Relaxed structures from a DFT study of Fe on Al's site at the intrinsic stacking fault on (111) in Al (Fm-3m)

They can include metastable forms and reference structures, such as a clean host or a free molecule. Learned potentials proposed many of the starting structures, and made any amorphous part.

A guest at one site (Al131Fe, net moment 2.1 μB), relaxed in r2SCAN:
132
Lattice="8.4746 -4.8928 0 0 9.7857 0 0 0 25.4309" pbc="T T T"
Al 2.825 0.037 0.035
Al 1.444 2.428 0.035
Al 4.205 2.428 0.035
Al 5.65 -3.262 2.282
Al 1.443 -0.762 2.282
Al 4.207 -0.762 2.282
Al 7.062 -0.815 2.282
Al 0.061 1.631 2.282
Fe 2.825 1.631 2.284
Al 5.589 1.631 2.282
Al 1.443 4.024 2.282
Al 4.207 4.024 2.282
Al 7.062 4.077 2.282
Al 0 6.524 2.282
Al 2.825 6.524 2.282
Al 1.444 0.834 4.528
Al 4.206 0.834 4.528
Al 2.825 3.226 4.528
Al 7.086 -4.064 4.575
Al 5.626 -1.618 4.575
Al 8.447 -1.615 4.587
Al 7.039 0.829 4.575
Al 5.677 3.278 4.587
Al 1.412 5.681 4.575
Al 4.238 5.681 4.575
Al 2.825 8.123 4.587
Al 0.024 8.168 4.575
Al 7.057 -2.443 6.892
Al 0.008 0.004 6.889
Al 2.825 -0.002 6.867
Al 5.642 0.004 6.889
Al 8.469 0.003 6.892
Al 1.411 2.447 6.867
Al 4.239 2.447 6.867
Al 7.068 2.45 6.892
Al 2.825 4.884 6.889
Al 5.655 4.896 6.892
Al 1.412 7.333 6.892
Al 4.237 7.333 6.892
Al 5.65 -3.262 9.201
Al 1.414 -0.817 9.193
Al 4.236 -0.817 9.193
Al 7.059 -0.814 9.194
Al 0 1.633 9.193
Al 2.825 1.631 9.184
Al 5.65 1.633 9.193
Al 1.411 4.077 9.193
Al 4.239 4.077 9.193
Al 7.065 4.079 9.194
Al 0 6.524 9.201
Al 2.825 6.52 9.194
Al 2.825 -1.631 11.517
Al 5.651 -1.63 11.516
Al 1.41 0.814 11.516
Al 4.24 0.814 11.516
Al 7.062 0.814 11.516
Al 0 3.262 11.517
Al 2.825 3.265 11.516
Al 5.65 3.262 11.517
Al 8.474 3.263 11.516
Al 1.414 5.709 11.516
Al 4.236 5.709 11.516
Al 7.063 5.707 11.516
Al 5.65 -3.262 13.85
Al 0 6.524 13.85
Al 8.472 -3.261 13.851
Al 4.238 -0.818 13.851
Al 7.063 -0.816 13.85
Al 2.825 1.631 13.856
Al 5.652 1.631 13.851
Al 1.411 4.079 13.851
Al 4.239 4.079 13.851
Al 7.062 4.077 13.85
Al 2.825 6.524 13.85
Al 1.412 8.968 13.851
Al 7.063 -4.078 16.174
Al 2.825 -1.631 16.173
Al 5.65 -1.63 16.174
Al 1.411 0.815 16.173
Al 4.239 0.815 16.173
Al 7.061 0.815 16.174
Al 0 3.262 16.173
Al 2.825 3.264 16.173
Al 5.65 3.262 16.173
Al 1.413 5.708 16.174
Al 4.236 5.708 16.174
Al 0 8.156 16.174
Al 4.236 -2.446 18.481
Al 7.063 -2.446 18.481
Al 2.825 -0.002 18.481
Al 5.652 -0.002 18.482
Al 1.411 2.448 18.481
Al 4.239 2.448 18.481
Al 7.062 2.447 18.481
Al 0 4.892 18.481
Al 2.825 4.896 18.482
Al 5.65 4.892 18.481
Al 8.472 4.891 18.482
Al 1.413 7.339 18.481
Al 5.65 -3.262 20.791
Al 1.41 -0.814 20.8
Al 4.24 -0.814 20.8
Al 7.065 -0.817 20.799
Al 0 1.628 20.8
Al 2.825 1.631 20.809
Al 5.65 1.628 20.8
Al 1.415 4.079 20.8
Al 4.235 4.079 20.8
Al 7.06 4.076 20.799
Al 0 6.524 20.791
Al 2.825 6.527 20.799
Al 2.825 -1.622 23.108
Al 5.655 -1.634 23.105
Al 1.411 0.815 23.131
Al 4.239 0.815 23.131
Al 7.068 0.812 23.105
Al 0.007 3.258 23.108
Al 2.825 3.263 23.131
Al 5.642 3.258 23.108
Al 8.469 3.259 23.105
Al 1.412 5.715 23.105
Al 4.237 5.715 23.105
Al 7.057 5.705 23.105
Al 7.085 -2.46 25.419
Al 4.238 -2.419 25.419
Al 5.677 -0.016 25.407
Al 7.039 2.433 25.419
Al 0.023 4.88 25.419
Al 2.825 4.924 25.407
Al 5.626 4.88 25.419
Al 8.447 4.877 25.407
Al 1.412 7.366 25.419

A guest at one site (Al131Fe, net moment 2.3 μB), relaxed in r2SCAN:
132
Lattice="8.4746 -4.8928 0 0 9.7857 0 0 0 25.4309" pbc="T T T"
Al 5.65 -3.261 2.289
Al 8.473 -3.261 2.289
Al 4.24 -0.817 2.29
Al 7.061 -0.816 2.289
Al 2.827 1.632 2.289
Al 5.65 1.632 2.289
Al 1.412 4.08 2.29
Al 4.238 4.077 2.289
Al 7.06 4.076 2.29
Al 0.001 6.523 2.289
Al 2.824 6.523 2.289
Al 1.412 8.968 2.289
Al 2.827 -1.63 4.605
Al 5.651 -1.632 4.604
Al 1.412 0.815 4.614
Al 4.238 0.813 4.605
Al 7.062 0.815 4.596
Al 0.002 3.264 4.605
Al 2.823 3.264 4.605
Al 5.649 3.261 4.604
Al 8.472 3.263 4.605
Al 1.412 5.71 4.604
Al 4.237 5.708 4.596
Al 7.062 5.706 4.605
Al 7.069 -2.45 6.918
Al 4.242 -2.45 6.914
Al 0 0 6.94
Al 2.825 0 6.94
Al 5.655 -0.002 6.914
Al 1.412 2.446 6.94
Al 4.231 2.443 6.918
Al 7.058 2.443 6.914
Al 0 4.898 6.914
Al 2.825 4.898 6.914
Al 5.645 4.89 6.914
Al 1.412 7.347 6.918
Al 4.266 -0.832 9.208
Al 7.085 -0.828 9.224
Al 5.628 1.617 9.224
Al 8.474 1.657 9.224
Al 1.412 4.11 9.208
Al 4.214 4.065 9.224
Al 7.034 4.061 9.208
Al 2.826 6.55 9.224
Al 5.672 6.51 9.224
Al 1.412 -0.781 9.275
Al 0.03 1.614 9.275
Al 2.795 1.614 9.275
Al 7.117 -4.092 11.524
Al 2.811 -1.576 11.524
Al 5.65 -1.631 11.52
Fe 1.412 0.815 11.539
Al 4.183 0.801 11.524
Al 7.062 0.815 11.523
Al 0.04 3.222 11.524
Al 2.785 3.222 11.524
Al 5.65 3.262 11.52
Al 1.412 5.708 11.52
Al 4.237 5.708 11.523
Al 0.014 8.209 11.524
Al 1.412 -0.788 13.8
Al 7.082 -0.825 13.83
Al 0.023 1.617 13.8
Al 2.801 1.617 13.8
Al 5.632 1.618 13.83
Al 8.473 1.653 13.83
Al 4.217 4.068 13.83
Al 2.827 6.546 13.83
Al 5.668 6.511 13.83
Al 4.268 -0.833 13.855
Al 1.412 4.113 13.855
Al 7.031 4.059 13.855
Al 1.412 0.815 16.143
Al 7.062 0.815 16.147
Al 4.237 5.708 16.147
Al 7.065 -4.077 16.151
Al 2.824 -1.629 16.151
Al 5.656 -1.635 16.154
Al 4.235 0.815 16.151
Al 0.001 3.26 16.151
Al 2.823 3.26 16.151
Al 5.643 3.258 16.154
Al 1.412 5.716 16.154
Al 0.001 8.157 16.151
Al 4.239 -2.448 18.46
Al 7.062 -2.446 18.465
Al 2.827 -0.001 18.458
Al 5.652 -0.001 18.46
Al 1.412 2.449 18.458
Al 4.237 2.447 18.465
Al 7.061 2.445 18.46
Al 0 4.895 18.46
Al 2.825 4.895 18.46
Al 5.648 4.892 18.46
Al 8.472 4.891 18.458
Al 1.412 7.339 18.465
Al 5.649 -3.261 20.779
Al 8.473 -3.261 20.779
Al 4.238 -0.816 20.778
Al 7.062 -0.815 20.779
Al 2.827 1.632 20.779
Al 5.65 1.631 20.779
Al 1.412 4.078 20.778
Al 4.238 4.077 20.779
Al 7.061 4.077 20.778
Al 0 6.523 20.779
Al 2.825 6.523 20.779
Al 1.412 8.968 20.779
Al 5.649 -1.631 23.09
Al 8.473 -1.628 23.091
Al 1.412 0.815 23.095
Al 4.241 0.815 23.091
Al 7.062 0.815 23.092
Al 2.826 3.265 23.091
Al 5.65 3.262 23.09
Al 8.473 3.259 23.091
Al 1.412 5.707 23.09
Al 4.237 5.708 23.092
Al 7.059 5.708 23.091
Al 2.827 8.152 23.091
Al 4.237 -2.445 25.407
Al 7.062 -2.446 25.406
Al 2.827 -0.001 25.405
Al 5.649 -0.001 25.407
Al 1.412 2.449 25.405
Al 4.237 2.446 25.406
Al 7.062 2.447 25.407
Al 0.001 4.892 25.407
Al 2.824 4.892 25.407
Al 5.651 4.892 25.407
Al 8.472 4.892 25.405
Al 1.412 7.339 25.406

A guest at one site (Al131Fe, net moment 2.3 μB), relaxed in r2SCAN:
132
Lattice="8.4746 -4.8928 0 0 9.7857 0 0 0 25.4309" pbc="T T T"
Al 5.65 -3.262 2.287
Al 1.41 -0.815 2.295
Al 4.24 -0.815 2.295
Al 7.064 -0.817 2.295
Al -0.001 1.629 2.295
Al 2.825 1.631 2.304
Al 5.65 1.629 2.295
Al 1.414 4.079 2.295
Al 4.236 4.079 2.295
Al 7.06 4.076 2.295
Al 0 6.524 2.287
Al 2.825 6.526 2.295
Al 2.825 -1.622 4.605
Al 5.655 -1.633 4.602
Al 1.412 0.815 4.627
Al 4.238 0.815 4.627
Al 7.067 0.812 4.602
Al 0.008 3.257 4.605
Al 2.825 3.262 4.627
Al 5.642 3.257 4.605
Al 8.47 3.259 4.602
Al 1.413 5.714 4.602
Al 4.237 5.714 4.602
Al 7.058 5.705 4.602
Al 7.084 -2.459 6.917
Al 4.237 -2.421 6.917
Al 5.674 -0.014 6.908
Al 7.04 2.434 6.917
Al 0.022 4.88 6.917
Al 2.825 4.921 6.908
Al 5.628 4.88 6.917
Al 8.45 4.879 6.908
Al 1.413 7.365 6.917
Al 2.825 0.036 6.962
Al 1.444 2.428 6.962
Al 4.206 2.428 6.962
Al 5.65 -3.262 9.206
Al 1.441 -0.765 9.207
Al 4.209 -0.765 9.207
Al 7.064 -0.816 9.203
Al 0.058 1.63 9.207
Fe 2.825 1.631 9.217
Al 5.591 1.63 9.207
Al 1.442 4.027 9.207
Al 4.207 4.027 9.207
Al 7.061 4.076 9.203
Al 0 6.524 9.206
Al 2.825 6.526 9.203
Al 7.081 -4.064 11.503
Al 5.629 -1.621 11.503
Al 8.444 -1.613 11.521
Al 1.437 0.83 11.474
Al 4.213 0.83 11.474
Al 7.044 0.829 11.503
Al 2.825 3.234 11.474
Al 5.68 3.279 11.521
Al 1.41 5.686 11.503
Al 4.239 5.686 11.503
Al 2.825 8.12 11.521
Al 0.021 8.164 11.503
Al 5.65 -3.262 13.833
Al 1.414 -0.814 13.835
Al 4.235 -0.814 13.835
Al 7.056 -0.812 13.839
Al 0.002 1.632 13.835
Al 2.825 1.631 13.827
Al 5.648 1.632 13.835
Al 1.413 4.075 13.835
Al 4.237 4.075 13.835
Al 7.069 4.081 13.839
Al 0 6.524 13.833
Al 2.825 6.516 13.839
Al 5.651 -1.632 16.16
Al 8.474 -1.63 16.16
Al 1.41 0.814 16.156
Al 4.24 0.814 16.156
Al 7.064 0.815 16.16
Al 2.825 3.265 16.156
Al 5.651 3.262 16.16
Al 8.474 3.261 16.16
Al 1.412 5.71 16.16
Al 4.238 5.71 16.16
Al 7.061 5.708 16.16
Al 2.825 8.153 16.16
Al 4.236 -2.447 18.467
Al 7.062 -2.445 18.467
Al 0 0 18.466
Al 2.825 -0.003 18.466
Al 5.65 0 18.466
Al 1.41 2.448 18.466
Al 4.24 2.448 18.466
Al 7.062 2.448 18.467
Al -0.001 4.892 18.467
Al 2.825 4.893 18.466
Al 5.651 4.892 18.467
Al 1.414 7.339 18.467
Al 5.65 -3.262 20.784
Al 8.472 -3.261 20.783
Al 4.238 -0.818 20.783
Al 7.062 -0.815 20.783
Al 2.825 1.631 20.787
Al 5.652 1.631 20.783
Al 1.411 4.079 20.783
Al 4.239 4.079 20.783
Al 7.063 4.078 20.783
Al 0 6.524 20.784
Al 2.825 6.523 20.783
Al 1.412 8.968 20.783
Al 7.063 -4.078 23.097
Al 2.825 -1.63 23.096
Al 5.65 -1.63 23.097
Al 1.411 0.814 23.096
Al 4.239 0.814 23.096
Al 7.061 0.815 23.097
Al 0 3.262 23.096
Al 2.825 3.264 23.096
Al 5.649 3.262 23.096
Al 1.413 5.708 23.097
Al 4.237 5.708 23.097
Al 0 8.156 23.097
Al 4.236 -2.447 25.411
Al 7.062 -2.445 25.411
Al 2.825 -0.002 25.41
Al 5.652 -0.001 25.412
Al 1.411 2.447 25.41
Al 4.239 2.447 25.41
Al 7.062 2.447 25.411
Al -0.001 4.892 25.411
Al 2.825 4.896 25.412
Al 5.651 4.892 25.411
Al 8.472 4.891 25.412
Al 1.413 7.339 25.411

A guest at one site (Al131Fe, net moment 2 μB), relaxed in r2SCAN:
132
Lattice="8.4746 -4.8928 0 0 9.7857 0 0 0 25.4309" pbc="T T T"
Al 5.658 -3.267 2.297
Al 1.414 -0.816 2.319
Al 4.243 -0.819 2.293
Al 7.062 -0.809 2.293
Al 0 1.633 2.319
Al 2.817 1.626 2.297
Al 5.644 1.628 2.293
Al 1.412 4.084 2.293
Al 4.231 4.074 2.293
Al 7.061 4.076 2.319
Al 0 6.533 2.297
Al 2.831 6.52 2.293
Al 2.854 -1.648 4.595
Al 5.674 -1.644 4.607
Al 4.213 0.801 4.607
Al 7.061 0.843 4.607
Al 2.8 3.249 4.607
Al 5.62 3.245 4.595
Al 0 3.296 4.595
Al 1.413 5.736 4.607
Al 4.261 5.694 4.607
Al 7.094 -4.096 4.651
Al 1.381 0.797 4.651
Al 0 8.191 4.651
Al 7.094 -2.502 6.902
Al 4.237 -2.446 6.904
Fe 0 0 6.873
Al 2.761 0.001 6.902
Al 5.65 0 6.905
Al 1.381 2.39 6.902
Al 4.238 2.447 6.904
Al 7.095 2.502 6.902
Al 0 4.892 6.904
Al 2.825 4.893 6.905
Al 5.714 4.894 6.902
Al 1.38 7.394 6.902
Al 1.378 -0.796 9.139
Al 0 1.591 9.139
Al 7.097 4.097 9.139
Al 5.622 -3.246 9.203
Al 4.213 -0.8 9.191
Al 7.061 -0.845 9.191
Al 2.853 1.647 9.203
Al 5.676 1.645 9.191
Al 1.413 4.048 9.191
Al 4.262 4.093 9.191
Al 0 6.492 9.203
Al 2.799 6.538 9.191
Al 7.06 -4.076 11.483
Al 2.815 -1.626 11.508
Al 5.646 -1.626 11.514
Al 1.415 0.817 11.483
Al 4.243 0.816 11.514
Al 7.06 0.81 11.514
Al 0 3.251 11.508
Al 2.828 3.267 11.514
Al 5.659 3.267 11.508
Al 1.415 5.703 11.514
Al 4.232 5.709 11.514
Al 0 8.152 11.483
Al 5.65 -3.262 13.844
Al 1.413 -0.816 13.834
Al 4.237 -0.816 13.847
Al 7.063 -0.815 13.847
Al 0 1.631 13.834
Al 2.824 1.631 13.844
Al 5.649 1.631 13.847
Al 1.412 4.078 13.847
Al 4.237 4.077 13.847
Al 7.062 4.077 13.834
Al 0 6.524 13.844
Al 2.826 6.524 13.847
Al 7.061 -4.077 16.162
Al 2.824 -1.631 16.164
Al 5.649 -1.632 16.165
Al 1.414 0.816 16.162
Al 4.237 0.816 16.165
Al 7.063 0.815 16.165
Al 0 3.261 16.164
Al 2.826 3.261 16.165
Al 5.65 3.262 16.164
Al 1.411 5.708 16.165
Al 4.237 5.709 16.165
Al 0 8.153 16.162
Al 4.237 -2.446 18.471
Al 7.06 -2.445 18.471
Al 0 0 18.474
Al 2.827 0.001 18.471
Al 5.65 0 18.472
Al 1.414 2.448 18.471
Al 4.238 2.447 18.471
Al 7.062 2.444 18.471
Al 0 4.892 18.471
Al 2.825 4.893 18.472
Al 5.648 4.894 18.471
Al 1.413 7.337 18.471
Al 5.65 -3.262 20.789
Al 1.414 -0.817 20.788
Al 4.236 -0.816 20.79
Al 7.063 -0.816 20.79
Al 0 1.633 20.788
Al 2.824 1.631 20.789
Al 5.65 1.632 20.79
Al 1.412 4.076 20.79
Al 4.239 4.077 20.79
Al 7.06 4.076 20.788
Al 0 6.524 20.789
Al 2.824 6.525 20.79
Al 7.061 -4.077 23.102
Al 2.827 -1.632 23.102
Al 5.649 -1.632 23.102
Al 1.414 0.816 23.102
Al 4.237 0.817 23.102
Al 7.063 0.816 23.102
Al 0 3.264 23.102
Al 2.825 3.261 23.102
Al 5.648 3.261 23.102
Al 1.411 5.708 23.102
Al 4.238 5.709 23.102
Al 0 8.153 23.102
Al 4.24 -2.448 25.417
Al 7.064 -2.445 25.418
Al 0 0 25.428
Al 2.825 -0.002 25.418
Al 5.65 0 25.409
Al 1.41 2.448 25.418
Al 4.235 2.445 25.417
Al 7.06 2.448 25.418
Al 0 4.896 25.417
Al 2.825 4.893 25.409
Al 5.65 4.891 25.418
Al 1.414 7.34 25.418

A guest at one site (Al131Fe, net moment 2.2 μB), relaxed in r2SCAN:
132
Lattice="8.4746 -4.8928 0 0 9.7857 0 0 0 25.4309" pbc="T T T"
Al 1.381 -0.797 2.221
Al 0 1.594 2.221
Al 7.094 4.096 2.221
Al 5.623 -3.246 2.279
Al 4.215 -0.802 2.267
Al 7.062 -0.842 2.267
Al 2.852 1.647 2.279
Al 5.673 1.644 2.267
Al 1.413 4.051 2.267
Al 4.26 4.091 2.267
Al 0 6.493 2.279
Al 2.802 6.537 2.267
Al 7.061 -4.077 4.554
Al 2.817 -1.626 4.576
Al 5.644 -1.628 4.58
Al 1.414 0.816 4.554
Al 4.243 0.819 4.58
Al 7.063 0.809 4.58
Al 0 3.253 4.576
Al 2.831 3.265 4.58
Al 5.658 3.266 4.576
Al 1.412 5.701 4.58
Al 4.232 5.712 4.58
Al 0 8.153 4.554
Al 4.234 -2.445 6.89
Al 7.06 -2.446 6.89
Al 0 0 6.88
Al 2.826 0.002 6.89
Al 5.65 0 6.898
Al 1.415 2.446 6.89
Al 4.24 2.448 6.89
Al 7.063 2.445 6.89
Al 0 4.889 6.89
Al 2.825 4.893 6.898
Al 5.649 4.895 6.89
Al 1.411 7.337 6.89
Al 5.647 -3.261 9.199
Al 1.415 -0.817 9.198
Al 4.238 -0.816 9.199
Al 7.063 -0.815 9.199
Al 0 1.634 9.198
Al 2.827 1.632 9.199
Al 5.649 1.631 9.199
Al 1.412 4.078 9.199
Al 4.237 4.077 9.199
Al 7.06 4.076 9.198
Al 0 6.521 9.199
Al 2.826 6.524 9.199
Al 7.061 -4.077 11.521
Al 2.825 -1.631 11.521
Al 5.65 -1.632 11.521
Al 1.413 0.816 11.521
Al 4.236 0.815 11.521
Al 7.063 0.816 11.521
Al 0 3.262 11.521
Al 2.824 3.261 11.521
Al 5.649 3.262 11.521
Al 1.412 5.709 11.521
Al 4.238 5.708 11.521
Al 0 8.154 11.521
Al 5.649 -3.262 13.856
Al 1.413 -0.816 13.856
Al 4.236 -0.815 13.856
Al 7.063 -0.816 13.856
Al 0 1.632 13.856
Al 2.825 1.631 13.856
Al 5.65 1.632 13.856
Al 1.412 4.077 13.856
Al 4.238 4.077 13.856
Al 7.061 4.077 13.856
Al 0 6.523 13.856
Al 2.824 6.524 13.856
Al 7.06 -4.076 16.178
Al 2.827 -1.632 16.178
Al 5.649 -1.631 16.178
Al 1.415 0.817 16.178
Al 4.238 0.816 16.178
Al 7.063 0.815 16.178
Al 0 3.265 16.178
Al 2.826 3.262 16.178
Al 5.647 3.261 16.178
Al 1.412 5.708 16.178
Al 4.237 5.709 16.178
Al 0 8.152 16.178
Al 4.24 -2.448 18.487
Al 7.063 -2.445 18.487
Al 0 0 18.497
Al 2.826 -0.002 18.487
Al 5.65 0 18.479
Al 1.411 2.448 18.487
Al 4.234 2.445 18.487
Al 7.06 2.446 18.487
Al 0 4.896 18.487
Al 2.825 4.893 18.479
Al 5.649 4.891 18.487
Al 1.415 7.339 18.487
Al 5.658 -3.266 20.801
Al 1.414 -0.816 20.823
Al 4.243 -0.819 20.797
Al 7.063 -0.809 20.797
Al 0 1.632 20.823
Al 2.817 1.626 20.801
Al 5.644 1.628 20.797
Al 1.412 4.084 20.797
Al 4.232 4.074 20.797
Al 7.061 4.077 20.823
Al 0 6.533 20.801
Al 2.831 6.521 20.797
Al 2.852 -1.647 23.098
Al 5.673 -1.644 23.11
Al 4.215 0.802 23.11
Al 7.062 0.842 23.11
Al 2.802 3.249 23.11
Al 5.623 3.246 23.098
Al 0 3.293 23.098
Al 1.413 5.735 23.11
Al 4.26 5.695 23.11
Al 7.094 -4.096 23.156
Al 1.381 0.797 23.156
Al 0 8.191 23.156
Al 7.093 -2.5 25.404
Al 4.237 -2.446 25.404
Fe 0 0 25.404
Al 2.763 0 25.404
Al 5.65 0 25.404
Al 1.382 2.393 25.404
Al 4.237 2.446 25.404
Al 7.093 2.5 25.404
Al 0 4.893 25.404
Al 2.825 4.893 25.404
Al 5.712 4.893 25.404
Al 1.382 7.393 25.404
